Relaxed structures: P63/mmc Zr2InN(0001) on I41/amd Sn(110)

8 cells of Zr2InN(0001) on 6 of Sn(110), with [1-540] along [1-1-1]; the film is strained by +4.6% and +0.8% in the plane and −2.1% along its normal. The learned potential PET-MAD placed the film on the substrate, for up to three pairs of terminations. DFT then relaxed up to 6 Å on each side of the interface, with the rest of the substrate held and the rest of the film rigid, and the same atoms of each slab alone.

The interface (16 In, 16 N, 36 Sn and 32 Zr atoms), relaxed in r2SCAN+rVV10:
100
Lattice="-3.1853 8.254 0 -7.9632 -4.127 0 0 0 38.4" pbc="T T F"
Sn -7.958 0.005 6.823
Sn -4.773 0.005 6.823
Sn -1.588 0.005 6.823
Sn -9.551 4.132 6.823
Sn -6.366 4.132 6.823
Sn -3.18 4.132 6.823
Sn -7.156 -2.059 8.81
Sn -3.97 -2.059 8.81
Sn -8.748 2.068 8.81
Sn -5.563 2.068 8.81
Sn -2.378 2.068 8.81
Sn -3.97 6.195 8.81
Sn -7.953 -4.122 10.944
Sn -9.546 0.005 10.944
Sn -6.36 0.005 10.944
Sn -3.175 0.005 10.944
Sn -7.953 4.132 10.944
Sn -4.768 4.132 10.944
Sn -3.958 2.063 12.945
Sn -8.724 -2.04 12.959
Sn -5.538 -2.028 12.992
Sn -7.15 2.045 12.961
Sn -10.321 2.061 12.989
Sn -5.529 6.214 13.008
Sn -7.923 0.005 15.028
Sn -3.145 4.092 15.036
Sn -1.557 0.045 15.109
Sn -4.732 0.053 15.055
Sn -9.543 4.148 15.148
Sn -6.361 4.121 15.091
Sn -7.056 -1.983 17.134
Sn -8.831 2.03 17.11
Sn -5.6 2.113 17.145
Sn -4.02 6.116 17.08
Sn -7.1 6.21 17.091
Sn -2.32 2.129 17.163
Zr -1.835 -0.594 19.44
Zr -9.546 4.033 19.415
Zr -6.093 4.532 19.43
Zr -5.203 -1.116 19.526
Zr -7.317 1.439 19.524
Zr -2.703 5.043 19.469
Zr -8.554 -1.656 19.585
Zr -3.959 1.952 19.574
N -7.66 3.342 20.649
N -6.652 -2.357 20.744
N -8.847 0.247 20.733
N -4.263 3.861 20.684
N -6.454 6.411 20.696
N -3.08 6.937 20.658
N -5.474 0.761 20.768
N -2.086 1.266 20.774
Zr -8.162 -3.574 21.882
Zr -6.985 -0.45 21.925
Zr -3.591 0.048 21.903
Zr -9.175 2.146 21.892
Zr -5.803 2.668 21.911
Zr -2.415 3.177 21.927
Zr -7.959 5.207 21.87
Zr -4.581 5.745 21.872
In -8.53 -1.634 24.329
In -5.146 -1.118 24.329
In -1.762 -0.603 24.329
In -7.336 1.461 24.329
In -3.952 1.977 24.329
In -9.526 4.04 24.329
In -6.141 4.556 24.329
In -2.757 5.072 24.329
Zr -8.184 -3.543 26.758
Zr -6.989 -0.448 26.758
Zr -3.605 0.068 26.758
Zr -9.179 2.132 26.758
Zr -5.795 2.648 26.758
Zr -2.41 3.163 26.758
Zr -7.984 5.227 26.758
Zr -4.6 5.743 26.758
N -6.659 -2.338 27.983
N -8.848 0.241 27.983
N -5.464 0.757 27.983
N -2.08 1.273 27.983
N -7.654 3.336 27.983
N -4.269 3.852 27.983
N -6.459 6.431 27.983
N -3.075 6.947 27.983
Zr -8.521 -1.65 29.168
Zr -5.136 -1.134 29.168
Zr -1.752 -0.619 29.168
Zr -7.326 1.445 29.168
Zr -3.942 1.961 29.168
Zr -9.516 4.024 29.168
Zr -6.132 4.54 29.168
Zr -2.747 5.056 29.168
In -8.172 -3.572 31.627
In -6.977 -0.476 31.627
In -3.593 0.04 31.627
In -9.167 2.103 31.627
In -5.783 2.619 31.627
In -2.399 3.135 31.627
In -7.973 5.198 31.627
In -4.588 5.714 31.627

The strained slab of P63/mmc Zr2InN(0001) alone (16 In, 16 N and 32 Zr atoms), relaxed in r2SCAN+rVV10:
64
Lattice="-3.1853 8.254 0 -7.9632 -4.127 0 0 0 25.6" pbc="T T F"
Zr -8.54 -1.63 6.753
Zr -5.154 -1.114 6.754
Zr -1.77 -0.598 6.754
Zr -7.345 1.466 6.753
Zr -3.962 1.982 6.753
Zr -9.536 4.045 6.753
Zr -6.151 4.56 6.753
Zr -2.765 5.076 6.754
N -6.647 -2.332 7.965
N -8.837 0.248 7.965
N -5.452 0.763 7.965
N -2.068 1.279 7.965
N -7.642 3.343 7.965
N -4.258 3.859 7.965
N -6.448 6.438 7.965
N -3.063 6.954 7.965
Zr -8.167 -3.536 9.141
Zr -6.972 -0.441 9.141
Zr -3.588 0.075 9.141
Zr -9.162 2.138 9.141
Zr -5.778 2.654 9.141
Zr -2.394 3.17 9.141
Zr -7.968 5.234 9.141
Zr -4.583 5.749 9.141
In -8.524 -1.624 11.582
In -5.139 -1.108 11.582
In -1.755 -0.592 11.582
In -7.329 1.472 11.582
In -3.945 1.988 11.582
In -9.519 4.051 11.582
In -6.135 4.567 11.582
In -2.75 5.083 11.582
Zr -8.177 -3.532 14.011
Zr -6.982 -0.437 14.011
Zr -3.598 0.079 14.011
Zr -9.172 2.142 14.011
Zr -5.788 2.658 14.011
Zr -2.403 3.174 14.011
Zr -7.978 5.238 14.011
Zr -4.593 5.754 14.011
N -6.652 -2.328 15.236
N -8.841 0.252 15.236
N -5.457 0.767 15.236
N -2.073 1.283 15.236
N -7.647 3.347 15.236
N -4.263 3.863 15.236
N -6.452 6.442 15.236
N -3.068 6.958 15.236
Zr -8.514 -1.64 16.421
Zr -5.129 -1.124 16.421
Zr -1.745 -0.608 16.421
Zr -7.319 1.456 16.421
Zr -3.935 1.972 16.421
Zr -9.509 4.035 16.421
Zr -6.125 4.551 16.421
Zr -2.74 5.067 16.421
In -8.165 -3.561 18.879
In -6.97 -0.466 18.879
In -3.586 0.05 18.879
In -9.16 2.114 18.879
In -5.776 2.63 18.879
In -2.392 3.146 18.879
In -7.966 5.209 18.879
In -4.582 5.725 18.879

The interface (16 In, 16 N, 36 Sn and 32 Zr atoms), relaxed in r2SCAN+rVV10:
100
Lattice="-3.1853 8.254 0 -7.9632 -4.127 0 0 0 38.4" pbc="T T F"
Sn -7.958 0.005 6.768
Sn -4.773 0.005 6.768
Sn -1.588 0.005 6.768
Sn -9.551 4.132 6.768
Sn -6.366 4.132 6.768
Sn -3.18 4.132 6.768
Sn -7.156 -2.059 8.755
Sn -3.97 -2.059 8.755
Sn -8.748 2.068 8.755
Sn -5.563 2.068 8.755
Sn -2.378 2.068 8.755
Sn -3.97 6.195 8.755
Sn -7.953 -4.122 10.888
Sn -9.546 0.005 10.888
Sn -6.36 0.005 10.888
Sn -3.175 0.005 10.888
Sn -7.953 4.132 10.888
Sn -4.768 4.132 10.888
Sn -8.623 -1.984 12.949
Sn -10.262 2.077 12.929
Sn -7.049 2.117 12.919
Sn -3.862 2.142 12.924
Sn -5.466 -2.011 12.98
Sn -5.493 6.204 12.956
Sn -1.61 0.116 14.943
Sn -7.938 0.135 15.01
Sn -4.801 0.179 15.011
Sn -9.501 4.131 15.015
Sn -6.352 4.173 15.049
Sn -3.174 4.223 15.033
Sn -6.981 -1.957 16.867
Sn -3.793 -1.868 16.859
Sn -3.803 6.422 16.921
Sn -2.17 2.2 16.983
Sn -8.617 2.094 17.215
Sn -5.375 2.267 17.21
In -9.405 0.343 19.539
In -4.793 4.044 19.548
In -6.043 0.807 19.621
In -8.182 3.611 19.62
In -3.625 7.163 19.645
In -7.189 -2.17 19.67
In -3.813 -1.622 19.66
In -2.644 1.38 19.663
Zr -2.253 -0.483 22.045
Zr -7.835 1.579 22.046
Zr -10.016 4.155 22.034
Zr -6.621 4.673 22.03
Zr -3.245 5.183 22.014
Zr -5.637 -0.998 22.059
Zr -4.459 2.096 22.06
Zr -1.067 2.618 22.058
N -7.505 -0.315 23.242
N -4.115 0.202 23.248
N -0.732 0.719 23.246
N -9.706 2.266 23.241
N -6.32 2.787 23.242
N -2.934 3.301 23.239
N -8.498 5.357 23.245
N -5.111 5.876 23.241
Zr -7.189 -2.203 24.436
Zr -3.805 -1.688 24.436
Zr -9.379 0.376 24.436
Zr -5.995 0.892 24.436
Zr -2.61 1.408 24.436
Zr -8.184 3.471 24.436
Zr -4.8 3.987 24.436
Zr -3.606 7.082 24.436
In -5.648 -1.017 26.864
In -2.264 -0.501 26.864
In -7.838 1.563 26.864
In -4.454 2.079 26.864
In -1.07 2.595 26.864
In -10.028 4.142 26.864
In -6.644 4.658 26.864
In -3.259 5.174 26.864
Zr -7.194 -2.196 29.305
Zr -3.81 -1.68 29.305
Zr -9.384 0.383 29.305
Zr -6 0.899 29.305
Zr -2.616 1.415 29.305
Zr -8.19 3.479 29.305
Zr -4.805 3.994 29.305
Zr -3.611 7.09 29.305
N -7.523 -0.306 30.459
N -4.138 0.21 30.459
N -0.754 0.726 30.459
N -9.713 2.273 30.459
N -6.328 2.789 30.459
N -2.944 3.305 30.459
N -8.518 5.368 30.459
N -5.134 5.884 30.459
Zr -5.644 -1.01 31.723
Zr -2.26 -0.494 31.723
Zr -7.834 1.57 31.723
Zr -4.45 2.086 31.723
Zr -1.065 2.602 31.723
Zr -10.024 4.149 31.723
Zr -6.64 4.665 31.723
Zr -3.255 5.181 31.723

The strained slab of P63/mmc Zr2InN(0001) alone (16 In, 16 N and 32 Zr atoms), relaxed in r2SCAN+rVV10:
64
Lattice="-3.1853 8.254 0 -7.9632 -4.127 0 0 0 25.6" pbc="T T F"
In -7.14 -2.185 6.755
In -3.756 -1.669 6.755
In -9.33 0.394 6.755
In -5.946 0.91 6.755
In -2.561 1.426 6.755
In -8.136 3.489 6.755
In -4.751 4.005 6.755
In -3.557 7.101 6.755
Zr -5.608 -0.997 9.201
Zr -2.224 -0.481 9.201
Zr -7.798 1.583 9.201
Zr -4.414 2.099 9.201
Zr -1.03 2.615 9.201
Zr -9.988 4.162 9.201
Zr -6.604 4.678 9.201
Zr -3.22 5.194 9.201
N -7.473 -0.307 10.416
N -4.089 0.208 10.416
N -0.704 0.724 10.416
N -9.663 2.272 10.416
N -6.278 2.788 10.416
N -2.894 3.304 10.416
N -8.468 5.367 10.416
N -5.084 5.883 10.416
Zr -7.147 -2.198 11.59
Zr -3.763 -1.682 11.59
Zr -9.337 0.381 11.59
Zr -5.952 0.897 11.59
Zr -2.568 1.413 11.59
Zr -8.142 3.477 11.59
Zr -4.758 3.992 11.59
Zr -3.564 7.088 11.59
In -5.606 -1.011 14.018
In -2.222 -0.495 14.018
In -7.796 1.568 14.018
In -4.412 2.084 14.018
In -1.027 2.6 14.018
In -9.986 4.148 14.018
In -6.602 4.663 14.018
In -3.217 5.179 14.018
Zr -7.152 -2.191 16.459
Zr -3.768 -1.675 16.459
Zr -9.342 0.389 16.459
Zr -5.958 0.905 16.459
Zr -2.573 1.42 16.459
Zr -8.148 3.484 16.459
Zr -4.763 4 16.459
Zr -3.569 7.095 16.459
N -7.481 -0.301 17.612
N -4.096 0.215 17.612
N -0.712 0.731 17.612
N -9.67 2.279 17.612
N -6.286 2.795 17.612
N -2.902 3.31 17.612
N -8.476 5.374 17.612
N -5.091 5.89 17.612
Zr -5.602 -1.004 18.877
Zr -2.218 -0.488 18.877
Zr -7.792 1.575 18.877
Zr -4.408 2.091 18.877
Zr -1.023 2.607 18.877
Zr -9.982 4.155 18.877
Zr -6.598 4.671 18.877
Zr -3.213 5.186 18.877
